Relaxed surfaces of WNi6Sn (Pmmn)

Miller indices refer to the conventional cell with roughly a = 4.2 Å, b = 5.1 Å, c = 8.9 Å. A slab's termination, or an adsorbate's site, needn't be the most stable one. Unless it was free, the lattice is the bulk crystal's, which may come from another functional.

A (001) slab (12 Ni, 2 Sn and 2 W atoms), relaxed in r2SCAN:
16
Lattice="4.226 0 0 0 5.1088 0 0 0 22.2377" pbc="T T F"
Sn 1.056 3.832 7.288
Ni 1.056 1.277 7.712
Ni 3.169 0.045 8.258
Ni 3.169 2.509 8.258
Ni 1.056 0.007 9.726
Ni 1.056 2.547 9.726
Ni 3.169 1.277 10.379
W 3.169 3.832 10.362
W 1.056 1.277 11.876
Ni 1.056 3.832 11.859
Ni 3.169 2.561 12.511
Ni 3.169 5.102 12.511
Ni 1.056 2.599 13.979
Ni 1.056 5.064 13.979
Ni 3.169 3.832 14.526
Sn 3.169 1.277 14.95

A (001) slab with H added as an adsorbate (1 H, 24 Ni, 4 Sn and 4 W atoms), relaxed in r2SCAN with the first 16 atoms held:
33
Lattice="4.226 5.1088 0 -4.226 5.1088 0 0 0 22.2377" pbc="T T F"
Sn -3.169 3.832 6.038
Sn 1.056 3.832 6.038
Ni 1.056 1.277 6.462
Ni 1.056 6.386 6.462
Ni -1.056 2.509 7.008
Ni -1.056 5.154 7.008
Ni 3.169 5.154 7.008
Ni -1.056 7.618 7.008
Ni 1.056 2.547 8.476
Ni -3.169 5.116 8.476
Ni 1.056 5.116 8.476
Ni 1.056 7.656 8.476
Ni -1.056 1.277 9.129
W -1.056 3.832 9.112
W 3.169 3.832 9.112
Ni -1.056 6.386 9.129
W 1.054 1.274 10.623
Ni -3.17 3.832 10.614
Ni 1.059 3.832 10.608
W 1.054 6.389 10.623
Ni -1.059 2.567 11.263
Ni -1.059 5.096 11.263
Ni 3.166 5.098 11.263
Ni -1.06 7.674 11.263
Ni -3.165 5.064 12.732
Ni 1.061 7.708 12.732
Ni 1.058 2.591 12.754
Ni 1.058 5.073 12.754
Ni -1.044 3.832 13.331
Ni -1.036 8.94 13.291
Sn -1.069 6.401 13.687
Sn 3.157 6.371 13.687
H 0.514 3.832 13.818

A (001) slab with H added as an adsorbate (1 H, 24 Ni, 4 Sn and 4 W atoms), relaxed in r2SCAN with the first 16 atoms held:
33
Lattice="4.226 5.1088 0 -4.226 5.1088 0 0 0 22.2377" pbc="T T F"
Sn -3.169 3.832 6.038
Sn 1.056 3.832 6.038
Ni 1.056 1.277 6.462
Ni 1.056 6.386 6.462
Ni -1.056 2.509 7.008
Ni -1.056 5.154 7.008
Ni 3.169 5.154 7.008
Ni -1.056 7.618 7.008
Ni 1.056 2.547 8.476
Ni -3.169 5.116 8.476
Ni 1.056 5.116 8.476
Ni 1.056 7.656 8.476
Ni -1.056 1.277 9.129
W -1.056 3.832 9.112
W 3.169 3.832 9.112
Ni -1.056 6.386 9.129
Ni -3.169 3.832 10.614
Ni 1.056 3.832 10.606
W -3.169 6.381 10.621
W 1.056 6.391 10.621
Ni -1.061 2.568 11.266
Ni -1.061 5.095 11.266
Ni 3.174 5.095 11.266
Ni -1.052 7.677 11.266
Ni 1.056 2.576 12.745
Ni -3.169 5.051 12.737
Ni 1.056 5.087 12.745
Ni 1.056 7.721 12.737
Ni -1.012 3.832 13.328
Ni 3.125 3.832 13.328
Sn -1.056 1.277 13.684
Sn -1.056 6.386 13.684
H 1.056 3.832 13.829

A (001) slab with H added as an adsorbate (1 H, 24 Ni, 4 Sn and 4 W atoms), relaxed in r2SCAN with the first 16 atoms held:
33
Lattice="4.226 5.1088 0 -4.226 5.1088 0 0 0 22.2377" pbc="T T F"
Sn -3.169 3.832 6.038
Sn 1.056 3.832 6.038
Ni 1.056 1.277 6.462
Ni 1.056 6.386 6.462
Ni -1.056 2.509 7.008
Ni -1.056 5.154 7.008
Ni 3.169 5.154 7.008
Ni -1.056 7.618 7.008
Ni 1.056 2.547 8.476
Ni -3.169 5.116 8.476
Ni 1.056 5.116 8.476
Ni 1.056 7.656 8.476
Ni -1.056 1.277 9.129
W -1.056 3.832 9.112
W 3.169 3.832 9.112
Ni -1.056 6.386 9.129
W 1.056 1.277 10.631
Ni 1.061 3.831 10.614
W 1.056 6.386 10.631
Ni 1.052 8.94 10.613
Ni -1.056 2.57 11.26
Ni -1.056 5.092 11.26
Ni 3.169 5.092 11.268
Ni -1.057 7.679 11.267
Ni 1.054 2.596 12.733
Ni -3.168 5.066 12.731
Ni 1.055 5.066 12.731
Ni 1.058 7.705 12.732
Ni -1.056 3.832 13.282
Ni -1.049 8.94 13.362
Sn -1.058 6.387 13.667
Sn 3.168 6.385 13.669
H -0.974 8.946 14.823

A (001) slab with Cl added as an adsorbate (1 Cl, 24 Ni, 4 Sn and 4 W atoms), relaxed in r2SCAN with the first 16 atoms held:
33
Lattice="4.226 5.1088 0 -4.226 5.1088 0 0 0 22.2377" pbc="T T F"
Sn -3.169 3.832 6.038
Sn 1.056 3.832 6.038
Ni 1.056 1.277 6.462
Ni 1.056 6.386 6.462
Ni -1.056 2.509 7.008
Ni -1.056 5.154 7.008
Ni 3.169 5.154 7.008
Ni -1.056 7.618 7.008
Ni 1.056 2.547 8.476
Ni -3.169 5.116 8.476
Ni 1.056 5.116 8.476
Ni 1.056 7.656 8.476
Ni -1.056 1.277 9.129
W -1.056 3.832 9.112
W 3.169 3.832 9.112
Ni -1.056 6.386 9.129
W 1.056 1.282 10.626
Ni 1.063 3.837 10.607
W 1.057 6.391 10.626
Ni 1.05 8.946 10.607
Ni -1.056 5.087 11.242
Ni -1.056 2.568 11.251
Ni 3.169 5.082 11.297
Ni -1.056 7.678 11.278
Ni 1.067 2.597 12.718
Ni -3.161 5.083 12.728
Ni 1.048 5.083 12.728
Ni 1.046 7.705 12.718
Ni -1.056 3.826 13.259
Ni 3.169 3.871 13.404
Sn -1.056 1.318 13.67
Sn -1.056 6.336 13.668
Cl -1.056 8.24 15.507

A (001) slab with Cl added as an adsorbate (1 Cl, 24 Ni, 4 Sn and 4 W atoms), relaxed in r2SCAN with the first 16 atoms held:
33
Lattice="4.226 5.1088 0 -4.226 5.1088 0 0 0 22.2377" pbc="T T F"
Sn -3.169 3.832 6.038
Sn 1.056 3.832 6.038
Ni 1.056 1.277 6.462
Ni 1.056 6.386 6.462
Ni -1.056 2.509 7.008
Ni -1.056 5.154 7.008
Ni 3.169 5.154 7.008
Ni -1.056 7.618 7.008
Ni 1.056 2.547 8.476
Ni -3.169 5.116 8.476
Ni 1.056 5.116 8.476
Ni 1.056 7.656 8.476
Ni -1.056 1.277 9.129
W -1.056 3.832 9.112
W 3.169 3.832 9.112
Ni -1.056 6.386 9.129
W 1.053 1.288 10.636
Ni -3.166 3.832 10.615
Ni 1.051 3.832 10.6
W 1.053 6.375 10.636
Ni -1.076 2.579 11.274
Ni -1.076 5.084 11.274
Ni 3.179 5.09 11.253
Ni -1.047 7.682 11.253
Ni 1.057 2.598 12.721
Ni 1.057 5.066 12.721
Ni -3.166 5.058 12.75
Ni 1.06 7.714 12.75
Ni -1.033 8.94 13.293
Ni -1.019 3.832 13.412
Sn -1.074 6.414 13.629
Sn 3.152 6.358 13.629
Cl 0.649 3.832 14.916

A (001) slab with Cl added as an adsorbate (1 Cl, 24 Ni, 4 Sn and 4 W atoms), relaxed in r2SCAN with the first 16 atoms held:
33
Lattice="4.226 5.1088 0 -4.226 5.1088 0 0 0 22.2377" pbc="T T F"
Sn -3.169 3.832 6.038
Sn 1.056 3.832 6.038
Ni 1.056 1.277 6.462
Ni 1.056 6.386 6.462
Ni -1.056 2.509 7.008
Ni -1.056 5.154 7.008
Ni 3.169 5.154 7.008
Ni -1.056 7.618 7.008
Ni 1.056 2.547 8.476
Ni -3.169 5.116 8.476
Ni 1.056 5.116 8.476
Ni 1.056 7.656 8.476
Ni -1.056 1.277 9.129
W -1.056 3.832 9.112
W 3.169 3.832 9.112
Ni -1.056 6.386 9.129
W 1.056 1.285 10.632
Ni 1.056 3.831 10.59
W 1.056 6.376 10.633
Ni 1.056 8.939 10.615
Ni -1.08 2.581 11.27
Ni -1.08 5.08 11.27
Ni 3.193 5.08 11.27
Ni -1.033 7.69 11.27
Ni 1.056 2.578 12.688
Ni 1.056 5.079 12.69
Ni -3.169 5.041 12.764
Ni 1.056 7.727 12.766
Ni -1.002 3.83 13.398
Ni 3.115 3.83 13.398
Sn -1.057 6.384 13.624
Sn 3.17 6.384 13.624
Cl 1.056 3.826 14.806
